Relaxed structures: Al0.0625Ga0.9375As/In0.4375Ga0.5625As0.3125P0.6875 on GaAs(001)

Each layer is strained to the substrate's lattice, and an alloy is one quasirandom cell.

A superlattice of the two layers (Al2As30Ga37In9P18), relaxed in r2SCAN:
96
Lattice="7.9917 0 0 0 7.9917 0 0 0 34.1743" pbc="T T T"
Ga 0.018 4.007 0.64
Al 0.026 7.984 0.646
Ga 3.974 4.01 0.689
Ga 3.963 7.979 0.68
As 6 0.003 2.055
As 1.985 4.013 2.109
As 6.003 3.994 2.066
As 1.984 7.975 2.113
Ga 1.994 1.999 3.509
Ga 5.995 1.996 3.493
Ga 1.994 5.993 3.539
Ga 5.997 5.996 3.49
As 3.999 1.999 4.924
As 7.987 1.997 4.929
As 4.007 5.992 4.931
As 7.98 5.994 4.938
Ga 3.999 0.001 6.352
Ga 7.988 0.001 6.354
Ga 4 3.994 6.352
Ga 7.987 3.994 6.354
As 5.996 0 7.778
As 1.998 3.995 7.774
As 5.993 3.994 7.778
As 1.996 7.991 7.773
Ga 1.995 1.997 9.199
Ga 5.997 1.998 9.197
Ga 1.995 5.993 9.2
Ga 5.997 5.992 9.199
As 4 1.99 10.612
As 7.988 1.996 10.628
As 3.998 5.999 10.617
As 7.989 5.993 10.634
Ga 4.003 0.001 12.049
Ga 3.999 3.992 12.02
Al 7.983 0.002 12.054
Ga 7.989 3.991 12.059
As 2 0.008 13.456
As 5.992 0 13.494
As 2.023 3.985 13.453
As 5.969 3.992 13.47
Ga 2.025 1.995 14.893
Ga 5.969 2.007 14.917
Ga 2.021 5.993 14.853
Ga 5.969 5.981 14.91
As 0.029 5.922 16.244
As 0.013 2.064 16.276
As 3.963 6.009 16.345
As 3.984 1.969 16.377
Ga 0.071 4.007 17.734
Ga 3.933 4.002 17.748
In 0.024 7.974 17.824
Ga 3.969 7.968 17.849
P 1.998 3.992 19.148
As 6.003 4.07 19.061
P 5.903 7.902 19.216
P 2.085 0.007 19.309
In 5.988 2.003 20.629
Ga 2.012 2.053 20.584
Ga 2.014 5.944 20.552
Ga 5.981 5.98 20.57
P 0.004 5.917 21.875
P 3.996 5.9 21.892
P 0.121 2.078 22.02
P 3.882 2.093 22.023
Ga 0 4.046 23.35
Ga 4.005 4.038 23.343
In 0.05 7.943 23.424
In 3.957 7.953 23.4
P 5.981 4.02 24.66
As 2.023 4.117 24.793
P 5.988 7.991 24.882
P 2.015 7.876 25.004
In 2.022 2.014 26.346
In 5.965 2.075 26.304
In 5.928 5.939 26.345
Ga 2.061 5.986 26.384
As 0.098 5.893 27.799
As 7.981 2.106 27.925
P 3.89 5.98 27.896
As 4 1.994 28.017
Ga 3.916 4.068 29.32
Ga 3.956 7.901 29.348
Ga 0.086 4.043 29.362
In 0.015 7.952 29.365
As 5.986 4.122 30.65
P 5.88 7.862 30.728
P 2.014 4.012 30.77
P 2.091 7.982 30.826
Ga 2.033 2.011 32.127
In 5.964 1.978 32.115
Ga 2.016 5.987 32.143
Ga 5.967 6.014 32.177
P 0.099 1.993 33.516
P 0.005 6.002 33.471
P 3.982 5.985 33.517
P 3.901 2.008 33.578
